Relaxed structures from a DFT study of an O vacancy near the interface of amorphous Al2O3 on amorphous InGaZn4O7

They can include metastable forms and reference structures, such as a clean host or a free molecule. Learned potentials proposed many of the starting structures, and made any amorphous part.

A reaction's end (Al52Ga11H2In11O154Zn44), relaxed in r2SCAN:
274
Lattice="11 0 0 0 11 0 0 0 25.5228" pbc="T T T"
Al 3.593 1.317 0.024
Zn 3.539 4.375 0.073
Zn 0.531 1.317 0.215
O 5.527 3.941 0.164
Al 10.621 4.576 0.324
Zn 2.247 6.904 0.302
O 8.506 7.63 0.259
Zn 5.012 8.573 0.32
Ga 6.624 0.459 0.491
Zn 10.498 7.895 0.519
O 6.984 9.688 0.547
In 7.336 5.703 0.588
O 3.145 8.794 0.756
Zn 8.6 2.255 1.387
O 2.906 5.576 1.444
O 5.888 7.142 1.369
O 3.945 1.81 1.685
O 10.398 1.524 1.837
O 7.727 3.967 1.978
O 6.869 1.336 2.093
O 10.754 4.464 2.125
In 7.672 8.442 2.104
O 0.764 7.589 2.176
In 5.656 3.13 2.293
Zn 4.378 6.479 2.416
Zn 1.274 5.705 2.606
Zn 2.318 8.864 2.591
Zn 10.736 10.853 2.832
O 9.512 9.341 2.901
O 1.666 10.646 2.94
Ga 3.039 0.894 3.051
O 8.182 6.656 3.06
Zn 0.329 2.715 3.169
O 4.733 4.773 3.284
In 8.98 4.64 3.55
O 3.687 7.875 3.622
O 6.901 9.599 3.628
Zn 10.539 7.787 3.743
Zn 6.323 0.585 3.84
O 2.15 2.39 3.765
O 4.399 10.918 3.801
O 5.501 2.425 4.376
Zn 5.177 8.951 4.402
O 1.906 5.445 4.456
Ga 8.624 9.994 4.567
O 10.223 3.253 4.721
In 3.319 3.81 4.716
O 10.285 0.082 4.822
Zn 5.634 5.616 4.781
O 9.962 6.119 4.829
Ga 8.02 6.87 4.961
O 7.475 4.865 5.07
Zn 2.517 7.298 5.126
O 0.826 8.334 5.115
O 7.689 0.401 5.372
O 6.228 7.316 5.351
O 8.886 8.433 5.534
Zn 0.972 10.282 5.459
Zn 4.369 0.55 5.663
In 0.327 4.838 5.781
Zn 9.475 1.562 5.913
O 2.514 0.307 6.115
O 4.631 4.558 6.107
In 6.472 3.193 6.164
O 5.076 9.719 6.221
O 1.831 3.605 6.657
O 3.298 7.689 6.844
H 8.161 5.626 6.946
Zn 6.666 10.764 6.939
O 5.459 1.439 7.028
Zn 1.591 1.652 7.042
In 10.577 8.094 6.959
O 8.252 2.489 7.136
Zn 5.384 8.033 7.126
H 8.422 6.249 7.288
Zn 2.986 9.631 7.372
O 0.509 6.161 7.483
O 0.924 9.643 7.484
O 10.768 1.518 7.591
Zn 4.717 5.122 7.964
O 6.271 4.015 8.227
Zn 2.319 6.843 8.247
Zn 9.765 2.893 8.536
Ga 2.035 3.855 8.52
O 5.674 6.751 8.505
O 6.903 9.706 8.501
Zn 4.315 1.212 8.579
Zn 0.127 10.912 8.71
Zn 7.079 2.326 8.769
O 2.651 2.152 8.881
In 8.621 8.588 8.94
O 3.953 10.334 8.909
O 3.151 5.17 9.111
Zn 7.229 5.529 9.085
Zn 10.448 5.673 9.145
O 8.889 4.546 9.303
O 0.504 3.959 9.51
O 9.625 10.252 9.823
O 5.765 1.442 9.925
O 2.47 7.768 9.884
O 8.653 2.1 10.084
Zn 5.848 10.29 10.099
O 1.272 0.044 10.298
O 7.677 7.164 10.281
Zn 5.664 7.422 10.335
O 10.607 7.114 10.383
In 2.948 9.683 10.664
Ga 8.65 0.448 10.908
In 2.235 1.775 10.994
Ga 8.522 3.7 11.121
Ga 1.239 7.32 11.148
Zn 3.579 5.183 11.176
O 4.867 8.913 11.244
O 6.692 3.98 11.284
Ga 5.5 2.526 11.371
O 3.805 3.262 11.526
Zn 0.531 4.437 11.477
Zn 10.893 10.071 11.461
O 7.206 10.551 11.478
Zn 9.046 7.038 11.69
O 3.592 0.386 11.796
O 9.693 4.955 11.829
O 5.055 6.218 11.869
O 1.838 5.799 12.095
O 1.304 8.892 12.089
O 0.829 2.694 12.237
O 9.872 0.492 12.276
O 9.457 8.693 12.674
Zn 6.53 5.346 12.75
O 8.491 2.681 12.88
Zn 4.794 7.885 12.953
Zn 7.806 9.627 13.044
O 5.694 1.696 13.121
Ga 10.24 2.064 13.2
Al 4.208 0.561 13.405
O 8.054 6.282 13.571
Zn 0.066 8.613 13.701
Zn 9.72 5.348 13.772
O 3.085 7.551 13.887
Zn 4.355 3.295 14.009
Al 2.085 6.09 14.045
Ga 7.158 2.467 14.117
O 6.382 8.342 14.101
Zn 1.657 2.668 14.179
O 0.287 6.69 14.233
O 3.277 1.665 14.31
O 6.224 4.121 14.314
O 2.766 4.433 14.255
O 4.276 10.004 14.312
O 10.516 3.767 14.392
O 0.234 1.317 14.512
O 7.233 10.659 14.622
O 1.281 9.657 14.849
Al 2.905 8.953 14.932
Al 7.609 7.329 14.954
Al 5.82 9.767 15.249
Al 0.393 0.012 15.584
O 7.823 1.911 15.765
O 9.074 7.829 15.837
Al 8.155 0.203 15.982
Al 5.921 4.792 16.041
O 4.377 5.704 16.012
O 1.878 6.036 16.009
O 9.736 10.431 15.961
O 4.622 3.258 16.138
Al 10.769 3.772 16.107
Al 0.229 6.718 16.061
Al 3.011 4.422 16.15
O 6.864 6.38 16.22
O 1.51 3.266 16.265
O 5.332 0.164 16.55
O 10.135 5.428 16.591
O 3.214 8.444 16.586
O 6.377 8.904 16.7
O 7.405 4.162 16.974
Al 9.748 8.97 16.966
O 0.914 0.52 17.108
Al 4.841 1.788 17.084
O 0.354 8.209 17.063
O 9.864 2.862 17.245
Al 3.497 6.5 17.384
Al 1.617 2.001 17.535
Al 7.963 2.545 17.53
Al 8.548 5.394 17.512
O 7.741 0.024 17.723
Al 6.418 7.465 17.789
Al 1.945 8.674 17.815
O 3.29 1.541 17.93
O 3.087 4.721 17.934
Al 6.08 10.253 17.971
O 6.164 2.333 18.198
O 5.011 6.575 18.427
O 7.771 6.602 18.568
O 2.407 7.202 18.612
O 9.474 9.426 18.666
O 1.092 2.935 18.935
O 2.229 10.033 18.858
O 8.782 1.903 19.099
Al 10.193 3.075 19.098
O 9.163 4.575 19.073
O 5.981 8.829 19.076
Al 8.933 0.139 19.238
O 5.081 0.135 19.325
Al 3.322 0.359 19.257
Al 2.496 4.181 19.479
Al 5.72 3.082 19.713
O 6.429 4.679 20.041
O 3.916 3.077 20.099
O 1.11 5.287 20.057
Al 8.169 5.611 20.13
Al 5.167 5.921 20.057
Al 9.988 8.495 20.062
O 0.713 8.406 20.159
O 10.665 0.242 20.27
Al 1.994 6.954 20.317
Al 1.174 10.137 20.424
O 9.335 6.975 20.458
Al 5.012 8.637 20.546
O 3.548 5.559 20.625
O 7.749 10.797 20.557
O 2.434 0.419 20.806
Al 6.096 0.328 20.858
O 10.506 3.024 20.945
O 3.285 8.32 20.967
O 5.884 2.052 21.147
O 5.827 7.15 21.172
Al 0.542 4.362 21.419
O 9.492 9.164 21.649
O 5.275 9.969 21.65
Al 10.724 1.422 21.672
Al 4.226 2.595 21.831
O 8.347 5.522 21.998
O 2.149 3.757 22.051
O 1.797 6.617 22.128
Al 9.007 7.271 22.177
Al 8.384 10.457 22.235
O 0.925 10.054 22.384
O 9.221 1.096 22.535
Al 3.246 5.318 22.497
Al 2.321 0.305 22.602
Al 2.939 8.053 22.732
O 3.937 1.131 22.79
O 4.664 4.051 22.793
O 1.043 1.611 22.942
O 6.815 0.297 22.984
O 10.754 4.8 22.969
Al 5.935 7.204 23.045
O 7.615 7.883 23.023
O 4.172 6.811 23.148
Al 8.917 4.567 23.325
O 10.398 7.468 23.277
O 7.517 3.352 23.375
Al 10.587 9.278 23.389
Al 5.046 10.535 23.376
Al 7.872 1.637 23.533
O 3.239 9.815 23.481
Al 0.776 6.343 23.654
Al 1.62 3.254 23.782
Al 5.992 4.177 23.946
O 8.93 9.894 23.912
O 2.251 5.086 24.099
O 6.479 5.841 24.128
O 5.728 8.834 24.072
O 1.893 7.85 24.202
Al 7.687 8.813 24.573
O 3.007 2.734 24.772
Al 2.075 9.543 24.995
O 5.025 0.378 25.075
O 0.366 3.153 25.118
O 9.011 4.739 25.106
O 0.255 9.498 25.111
O 7.989 1.443 25.254
O 2.14 0.305 25.441
O 0.308 6.143 25.44

A reaction's end (Al52Ga11H2In11O154Zn44), relaxed in r2SCAN:
274
Lattice="11 0 0 0 11 0 0 0 25.5228" pbc="T T T"
Al 3.589 1.324 0.03
Zn 3.535 4.382 0.08
Zn 0.527 1.324 0.222
O 5.523 3.948 0.17
Al 10.617 4.583 0.331
Zn 2.244 6.912 0.307
O 8.502 7.637 0.266
Zn 5.008 8.58 0.326
Ga 6.619 0.466 0.498
Zn 10.494 7.902 0.526
In 7.332 5.71 0.594
O 6.979 9.695 0.554
O 3.141 8.801 0.762
Zn 8.596 2.262 1.394
O 5.884 7.149 1.375
O 2.902 5.584 1.45
O 3.941 1.817 1.691
O 10.394 1.532 1.844
O 7.724 3.975 1.984
O 6.864 1.342 2.1
O 10.75 4.471 2.131
In 7.668 8.449 2.11
O 0.76 7.597 2.183
In 5.653 3.137 2.3
Zn 4.374 6.486 2.422
Zn 1.27 5.712 2.612
Zn 2.314 8.871 2.597
Zn 10.732 10.86 2.838
O 9.508 9.348 2.908
O 1.662 10.653 2.943
Ga 3.035 0.9 3.057
O 8.179 6.663 3.067
Zn 0.325 2.722 3.176
O 4.728 4.78 3.29
In 8.976 4.647 3.556
O 3.683 7.883 3.628
O 6.897 9.606 3.634
Zn 6.318 0.592 3.846
O 2.146 2.397 3.772
Zn 10.534 7.794 3.75
O 4.394 10.925 3.808
O 5.495 2.433 4.382
Zn 5.173 8.958 4.408
O 1.903 5.452 4.462
Ga 8.619 10.001 4.573
O 10.22 3.26 4.728
In 3.316 3.816 4.722
O 10.28 0.089 4.829
Zn 5.63 5.622 4.787
O 9.957 6.126 4.835
Ga 8.016 6.877 4.967
O 7.47 4.871 5.075
Zn 2.512 7.305 5.132
O 0.821 8.341 5.122
O 7.684 0.408 5.378
O 6.223 7.322 5.357
O 8.882 8.44 5.541
Zn 0.965 10.288 5.468
Zn 4.364 0.555 5.671
In 0.324 4.845 5.787
Zn 9.471 1.569 5.919
O 2.509 0.313 6.123
O 4.627 4.565 6.114
In 6.468 3.199 6.17
O 5.074 9.725 6.228
O 1.827 3.612 6.664
O 3.293 7.697 6.85
Zn 6.663 10.771 6.947
O 5.454 1.446 7.034
Zn 1.587 1.659 7.049
H 8.158 5.633 6.953
In 10.571 8.1 6.966
O 8.248 2.495 7.143
Zn 5.379 8.039 7.131
H 8.417 6.257 7.296
Zn 2.98 9.637 7.38
O 0.505 6.168 7.49
O 0.919 9.649 7.492
O 10.763 1.525 7.598
Zn 4.713 5.128 7.97
O 6.267 4.022 8.233
Zn 2.315 6.85 8.254
Zn 9.761 2.9 8.543
Ga 2.03 3.862 8.527
O 5.67 6.759 8.511
O 6.902 9.718 8.51
Zn 4.311 1.219 8.585
Zn 0.122 10.919 8.718
Zn 7.075 2.333 8.776
O 2.647 2.159 8.887
In 8.617 8.595 8.948
O 3.949 10.341 8.916
O 3.147 5.178 9.117
Zn 7.225 5.536 9.092
Zn 10.445 5.679 9.153
O 8.884 4.553 9.31
O 0.5 3.966 9.518
O 9.621 10.26 9.831
O 5.76 1.45 9.932
O 2.466 7.775 9.89
O 8.649 2.107 10.091
Zn 5.844 10.299 10.107
O 1.267 0.052 10.305
O 7.673 7.171 10.288
Zn 5.659 7.43 10.342
O 10.603 7.121 10.389
In 2.944 9.69 10.671
Ga 8.645 0.455 10.916
In 2.231 1.783 11
Ga 8.518 3.707 11.128
Zn 3.574 5.19 11.182
Ga 1.235 7.327 11.154
O 6.688 3.988 11.29
O 4.863 8.921 11.251
Ga 5.496 2.534 11.377
O 3.8 3.27 11.533
Zn 0.527 4.444 11.485
Zn 10.89 10.079 11.469
O 7.201 10.56 11.486
Zn 9.042 7.045 11.696
O 3.588 0.393 11.802
O 9.689 4.963 11.836
O 5.051 6.226 11.876
O 1.834 5.806 12.102
O 1.3 8.899 12.096
O 0.825 2.701 12.244
O 9.868 0.499 12.284
O 9.452 8.7 12.681
Zn 6.526 5.353 12.757
O 8.487 2.689 12.887
Zn 4.79 7.892 12.959
O 5.69 1.704 13.127
Zn 7.802 9.634 13.051
Ga 10.236 2.072 13.207
Al 4.204 0.569 13.411
O 8.05 6.289 13.578
Zn 0.062 8.62 13.708
Zn 9.716 5.356 13.779
O 3.081 7.559 13.894
Zn 4.35 3.302 14.015
Ga 7.153 2.474 14.124
Al 2.081 6.097 14.052
O 6.378 8.35 14.108
Zn 1.652 2.676 14.186
O 0.283 6.697 14.24
O 3.272 1.673 14.316
O 6.22 4.128 14.32
O 2.761 4.44 14.262
O 4.272 10.011 14.319
O 10.512 3.775 14.398
O 0.229 1.325 14.52
O 7.229 10.667 14.629
Al 2.901 8.961 14.938
O 1.277 9.665 14.855
Al 7.604 7.336 14.96
Al 5.816 9.775 15.256
Al 0.389 0.019 15.591
O 7.819 1.919 15.772
O 9.069 7.836 15.844
Al 8.151 0.211 15.989
Al 5.917 4.799 16.047
O 4.372 5.711 16.018
O 1.874 6.044 16.017
O 9.731 10.438 15.968
O 4.618 3.265 16.145
Al 10.765 3.779 16.114
Al 0.225 6.726 16.068
Al 3.007 4.428 16.157
O 6.857 6.389 16.225
O 1.506 3.272 16.272
O 5.328 0.171 16.557
O 10.132 5.435 16.598
O 3.209 8.452 16.593
O 6.373 8.912 16.706
O 7.401 4.17 16.98
Al 9.743 8.977 16.973
O 0.91 0.527 17.115
Al 4.837 1.795 17.091
O 0.349 8.217 17.07
O 9.86 2.87 17.252
Al 3.492 6.508 17.39
Al 1.613 2.008 17.542
Al 7.959 2.552 17.537
Al 8.546 5.401 17.52
O 7.736 0.032 17.73
Al 6.413 7.472 17.794
Al 1.941 8.682 17.822
O 3.286 1.548 17.936
O 3.083 4.729 17.941
Al 6.076 10.261 17.977
O 6.16 2.342 18.204
O 5.006 6.583 18.433
O 7.767 6.609 18.573
O 2.403 7.21 18.619
O 9.47 9.433 18.673
O 1.088 2.942 18.942
O 2.225 10.04 18.866
O 8.777 1.911 19.106
Al 10.189 3.083 19.105
O 9.159 4.583 19.081
O 5.977 8.836 19.082
Al 8.929 0.147 19.244
O 5.077 0.143 19.332
Al 3.319 0.367 19.264
Al 2.492 4.188 19.486
Al 5.716 3.089 19.719
O 6.424 4.687 20.048
O 3.912 3.085 20.105
O 1.106 5.294 20.063
Al 8.165 5.618 20.137
Al 5.163 5.928 20.064
Al 9.983 8.503 20.069
O 0.709 8.414 20.166
O 10.661 0.249 20.277
Al 1.99 6.962 20.323
Al 1.17 10.145 20.431
O 9.329 6.984 20.465
O 3.543 5.566 20.631
Al 5.008 8.644 20.552
O 7.745 10.804 20.564
O 2.43 0.427 20.814
Al 6.092 0.335 20.865
O 10.502 3.031 20.952
O 3.281 8.328 20.974
O 5.88 2.06 21.154
O 5.823 7.157 21.178
Al 0.538 4.369 21.426
Al 10.72 1.429 21.678
O 9.488 9.171 21.656
O 5.271 9.976 21.657
Al 4.222 2.603 21.838
O 8.343 5.529 22.005
O 2.145 3.765 22.057
O 1.793 6.624 22.135
Al 9.002 7.278 22.183
Al 8.38 10.464 22.242
O 0.92 10.062 22.391
O 9.217 1.103 22.542
Al 3.242 5.326 22.503
Al 2.317 0.313 22.609
Al 2.935 8.061 22.738
O 3.933 1.139 22.797
O 4.66 4.058 22.799
O 1.039 1.619 22.949
O 6.811 0.305 22.99
O 10.75 4.807 22.975
O 7.611 7.891 23.029
Al 5.931 7.212 23.051
O 4.168 6.819 23.155
Al 8.913 4.574 23.331
O 10.394 7.475 23.284
O 7.513 3.36 23.382
Al 10.583 9.286 23.396
Al 5.042 10.542 23.383
Al 7.868 1.644 23.54
O 3.235 9.822 23.487
Al 0.772 6.35 23.66
Al 1.616 3.261 23.789
O 8.926 9.902 23.919
Al 5.989 4.184 23.952
O 2.247 5.094 24.106
O 6.475 5.848 24.134
O 5.724 8.841 24.078
O 1.888 7.857 24.208
Al 7.683 8.82 24.579
O 3.004 2.742 24.779
Al 2.07 9.55 25.001
O 5.021 0.385 25.082
O 0.363 3.16 25.125
O 9.008 4.746 25.113
O 0.251 9.506 25.118
O 7.985 1.45 25.261
O 2.136 0.313 25.445
O 0.304 6.15 25.446

A reaction's end (Al52Ga11H2In11O154Zn44), relaxed in r2SCAN:
274
Lattice="11 0 0 0 11 0 0 0 25.5228" pbc="T T T"
Al 3.579 1.325 0.051
Zn 3.526 4.365 0.065
Zn 0.518 1.31 0.226
O 5.476 3.877 0.175
O 8.53 7.734 0.172
Al 10.634 4.563 0.344
Zn 2.226 6.928 0.348
Zn 5.035 8.609 0.369
Ga 6.601 0.46 0.503
Zn 10.475 7.885 0.489
O 6.963 9.694 0.586
In 7.488 5.775 0.666
O 3.148 8.808 0.787
Zn 8.591 2.229 1.424
O 2.92 5.572 1.447
O 5.916 7.177 1.411
O 3.914 1.831 1.71
O 10.394 1.498 1.86
O 7.71 3.875 2.034
O 6.829 1.308 2.118
O 10.795 4.436 2.137
O 0.791 7.589 2.149
In 7.699 8.399 2.126
In 5.652 3.129 2.291
Zn 4.402 6.475 2.386
O 8.491 6.49 2.505
Zn 1.284 5.691 2.589
Zn 2.325 8.86 2.623
Zn 10.688 10.845 2.856
O 9.503 9.303 2.989
Ga 3.026 0.904 3.071
O 1.643 10.633 3.078
Zn 0.307 2.743 3.177
O 4.776 4.795 3.302
In 8.923 4.732 3.56
O 3.724 7.857 3.635
Zn 10.5 7.701 3.671
O 6.919 9.523 3.674
Zn 6.322 0.514 3.812
O 2.13 2.4 3.797
O 4.398 10.897 3.769
O 5.379 2.405 4.436
Zn 5.181 8.944 4.435
O 1.883 5.456 4.456
Ga 8.617 9.938 4.641
O 10.194 3.318 4.726
In 3.344 3.833 4.694
Zn 5.656 5.718 4.773
O 10.269 0.088 4.852
O 9.866 6.209 4.923
O 0.874 8.362 4.988
O 7.454 4.898 5.101
Zn 2.553 7.278 5.119
Zn 1.073 10.345 5.279
O 7.657 0.392 5.355
O 6.299 7.346 5.485
Zn 4.404 0.68 5.604
In 0.301 4.867 5.772
Ga 8.075 6.732 5.786
O 8.889 8.501 5.778
Zn 9.456 1.576 5.9
O 2.55 0.387 6.084
O 4.617 4.638 6.094
In 6.45 3.244 6.156
O 4.995 9.774 6.219
O 1.811 3.658 6.672
O 3.282 7.711 6.846
In 10.735 8.153 6.803
Zn 6.63 10.788 6.91
Zn 1.557 1.71 6.952
O 5.474 1.471 7.083
O 8.228 2.489 7.125
Zn 5.411 8.122 7.199
H 8.265 6.308 7.333
Zn 3.036 9.687 7.289
O 0.957 9.702 7.416
O 0.488 6.229 7.464
O 10.765 1.577 7.58
Zn 4.692 5.137 7.966
O 6.263 4.048 8.201
Zn 2.343 6.858 8.256
H 9.566 8.064 8.258
O 6.756 9.628 8.422
Zn 9.716 2.937 8.502
Ga 2.004 3.866 8.533
O 5.62 6.769 8.538
Zn 4.271 1.238 8.575
Zn 7.01 2.342 8.744
Zn 0.189 10.966 8.657
Zn 7.319 5.66 8.771
O 2.622 2.171 8.906
O 3.905 10.358 8.922
O 3.131 5.174 9.13
Zn 10.414 5.731 9.111
O 8.859 4.586 9.295
In 8.359 8.814 9.437
O 0.463 4.013 9.495
O 9.672 10.385 9.762
O 2.425 7.764 9.903
O 5.749 1.416 9.958
O 8.591 2.146 10.07
Zn 5.713 10.301 10.061
O 1.253 0.056 10.307
O 7.612 7.112 10.372
O 10.561 7.109 10.418
Zn 5.59 7.33 10.384
In 2.905 9.672 10.671
Ga 8.653 0.518 10.889
In 2.22 1.778 11.011
Ga 8.454 3.76 11.082
Zn 3.526 5.168 11.195
Ga 1.194 7.318 11.166
O 4.837 8.9 11.245
O 7.369 10.25 11.196
O 6.635 3.974 11.324
Ga 5.47 2.523 11.389
Zn 0.483 4.439 11.458
Zn 10.886 10.12 11.475
O 3.776 3.253 11.559
Zn 9.03 6.966 11.747
O 3.571 0.369 11.801
O 9.65 4.944 11.856
O 4.985 6.201 11.931
O 1.792 5.793 12.106
O 1.268 8.903 12.092
O 0.782 2.694 12.224
O 9.794 0.483 12.308
O 9.437 8.681 12.651
Zn 6.49 5.342 12.771
O 8.454 2.678 12.868
Zn 4.752 7.892 12.973
Zn 7.787 9.615 13.018
O 5.7 1.632 13.104
Ga 10.201 2.08 13.21
Al 4.185 0.552 13.41
O 8.021 6.266 13.598
Zn 0.035 8.61 13.704
Zn 9.682 5.324 13.808
O 3.042 7.55 13.894
Zn 4.325 3.304 14.024
Ga 7.133 2.458 14.114
Al 2.046 6.083 14.054
O 6.365 8.347 14.092
Zn 1.629 2.664 14.179
O 0.245 6.685 14.235
O 3.262 1.674 14.297
O 6.185 4.1 14.322
O 2.728 4.427 14.259
O 4.25 9.996 14.322
O 10.485 3.744 14.411
O 0.227 1.291 14.477
O 7.22 10.656 14.587
Al 2.875 8.945 14.948
O 1.253 9.648 14.855
Al 7.577 7.329 14.97
Al 5.805 9.769 15.249
Al 0.369 0.009 15.582
O 7.803 1.904 15.76
O 9.054 7.823 15.841
Al 8.131 0.195 15.97
O 4.341 5.697 16.015
O 1.837 6.024 16.008
O 9.711 10.423 15.951
Al 10.754 3.77 16.126
Al 5.892 4.787 16.055
Al 0.195 6.72 16.065
O 4.594 3.255 16.15
Al 2.976 4.421 16.16
O 6.81 6.385 16.219
O 1.489 3.254 16.269
O 5.329 0.164 16.546
O 10.113 5.423 16.598
O 3.191 8.435 16.597
O 6.38 8.908 16.696
O 7.392 4.162 16.974
Al 9.726 8.969 16.972
O 0.883 0.527 17.103
Al 4.826 1.785 17.094
O 0.331 8.205 17.071
O 9.841 2.863 17.255
Al 3.487 6.491 17.405
Al 1.601 1.995 17.548
Al 7.945 2.536 17.532
Al 8.544 5.375 17.541
O 7.73 0.03 17.717
Al 6.402 7.46 17.792
Al 1.923 8.663 17.832
O 3.275 1.53 17.933
O 3.06 4.719 17.943
Al 6.072 10.254 17.978
O 6.15 2.336 18.198
O 5.003 6.558 18.435
O 7.763 6.6 18.565
O 2.399 7.197 18.626
O 9.456 9.427 18.67
O 1.077 2.935 18.94
O 2.212 10.034 18.855
O 8.761 1.905 19.107
Al 10.178 3.071 19.114
O 9.152 4.575 19.095
O 5.956 8.822 19.072
Al 8.922 0.142 19.244
O 5.076 0.139 19.327
Al 3.315 0.35 19.262
Al 2.488 4.182 19.499
Al 5.716 3.084 19.719
O 6.426 4.681 20.048
O 3.915 3.083 20.108
O 1.101 5.29 20.069
Al 5.161 5.919 20.075
Al 9.974 8.495 20.067
Al 8.154 5.615 20.152
O 0.701 8.406 20.151
O 10.65 0.249 20.267
Al 1.988 6.955 20.334
Al 1.158 10.139 20.428
O 9.312 6.982 20.47
O 3.539 5.559 20.636
Al 5.008 8.631 20.563
O 7.732 10.795 20.555
O 2.421 0.42 20.8
Al 6.084 0.333 20.875
O 10.499 3.026 20.952
O 3.278 8.32 20.981
O 5.886 2.06 21.152
O 5.822 7.146 21.186
Al 0.535 4.364 21.431
O 9.489 9.175 21.648
Al 10.712 1.424 21.677
O 5.261 9.972 21.657
Al 4.236 2.611 21.849
O 8.335 5.532 22.023
O 2.146 3.755 22.051
O 1.796 6.622 22.144
Al 8.994 7.282 22.193
Al 8.376 10.47 22.23
O 0.916 10.058 22.371
O 9.2 1.117 22.527
Al 3.247 5.318 22.515
Al 2.316 0.307 22.593
O 3.933 1.132 22.778
O 4.675 4.065 22.817
Al 2.938 8.054 22.752
O 1.034 1.605 22.943
O 6.8 0.307 22.986
O 10.748 4.802 22.976
O 7.597 7.921 23.008
Al 5.938 7.203 23.082
O 4.174 6.811 23.163
Al 8.911 4.568 23.345
O 10.399 7.477 23.279
O 7.51 3.36 23.403
Al 10.58 9.292 23.39
Al 5.032 10.543 23.387
O 3.22 9.829 23.495
Al 7.862 1.642 23.553
Al 0.776 6.343 23.668
Al 1.607 3.247 23.783
O 8.927 9.933 23.899
Al 5.995 4.196 24.005
O 2.243 5.076 24.103
O 5.715 8.852 24.091
O 6.496 5.859 24.202
O 1.898 7.849 24.226
Al 7.672 8.864 24.564
O 2.985 2.716 24.767
Al 2.074 9.548 25.019
O 5.006 0.388 25.084
O 0.356 3.137 25.12
O 9.03 4.722 25.123
O 0.255 9.513 25.105
O 7.977 1.434 25.275
O 0.308 6.134 25.446
O 2.135 0.298 25.516
